Relaxed point defects in YRuO3 (Pnma)

Each is one defect in a periodic cell, named by the atoms that it adds and removes. Nearby atoms may have rearranged, and its site needn't be the most stable one. Unless it was free, the lattice is the bulk crystal's, which may come from another functional.

One interstitial Si atom (O48Ru16SiY16), relaxed in r2SCAN with the lattice free:
81
Lattice="-0.0848 0.1149 -10.4259 5.8855 -7.4342 -5.0833 -12.0408 0.2184 -20.944" pbc="T T T"
O -6.558 -5.312 -31.914
O -4.367 -6.781 -30.251
O -7.298 -3.815 -29.633
Y -5.755 -5.284 -28.899
O -3.659 -5.304 -28.031
O -10.951 -0.266 -27.795
O -8.054 -3.042 -27.043
O -6.532 -5.338 -26.796
Y -9.583 -1.6 -26.258
Ru -6.208 -3.431 -26.143
Y -2.795 -5.34 -26.038
O -4.388 -3.771 -25.225
O -4.372 -6.671 -25.068
O -7.216 -3.91 -24.427
O -1.52 -6.459 -24.309
O -8.729 -1.613 -24.184
Y -5.726 -5.427 -23.559
Ru -9.04 -3.467 -23.473
Ru -9.136 0.227 -23.512
Ru -3.221 -7.14 -23.295
Y -6.645 -1.541 -23.312
Ru -2.217 -4.779 -23.199
O -4.869 -2.985 -22.732
O -10.957 -0.232 -22.611
O -3.813 -5.53 -22.279
O -7.925 -2.981 -21.83
O -8.008 -0.109 -21.799
O -0.515 -5.414 -21.463
Y -9.571 -1.605 -21.026
Ru -6.108 -3.469 -20.902
Ru -0.175 -7.263 -20.75
Y -2.651 -5.46 -20.409
O -5.815 -1.566 -20.188
O -4.27 -3.931 -19.919
O 1.708 -6.871 -19.84
O -1.272 -3.976 -19.114
O -1.264 -6.878 -19.035
O -2.753 -1.706 -18.936
O -8.762 -1.595 -18.936
Y 0.348 -5.403 -18.354
Ru -3.141 -3.535 -18.235
Y -6.62 -1.711 -18.107
O -5.002 -3.082 -17.369
O -4.997 -0.214 -17.404
O -7.902 -0.287 -16.568
O -2.006 -3.168 -16.504
O -0.502 -5.417 -16.273
Y -3.607 -1.599 -15.991
Ru -0.061 -3.587 -15.613
Ru 5.776 -7.317 -15.536
Ru -0.15 -7.244 -15.549
Y 3.331 -5.456 -15.438
O -5.716 -1.697 -14.999
O 1.754 -6.909 -14.698
O 1.802 -4.013 -14.677
O 4.693 -6.904 -13.858
O -0.715 -3.909 -13.751
O -2.866 -1.871 -13.764
Si -3.595 -3.312 -13.428
Y 0.652 -5.562 -13.115
Ru -3.088 0.123 -13.055
Y -0.572 -1.806 -12.825
O 2.648 -5.435 -12.231
O -4.939 -0.298 -12.116
O 1.106 -3.11 -11.951
O -1.947 -3.337 -11.406
O -1.954 -0.388 -11.405
Y -3.564 -1.758 -10.518
Ru -0.075 -3.639 -10.372
Y 3.391 -5.517 -10.149
O 0.253 -1.742 -9.705
O 1.775 -4.068 -9.448
O 4.715 -6.987 -8.631
Ru -2.992 0.082 -7.862
Ru 2.88 -3.635 -7.781
Y -0.565 -1.838 -7.624
O 2.567 -5.538 -7.104
O 1.002 -3.31 -6.918
O -1.844 -0.4 -6.155
Ru -0.036 0.023 -5.193
O 0.341 -1.831 -4.491
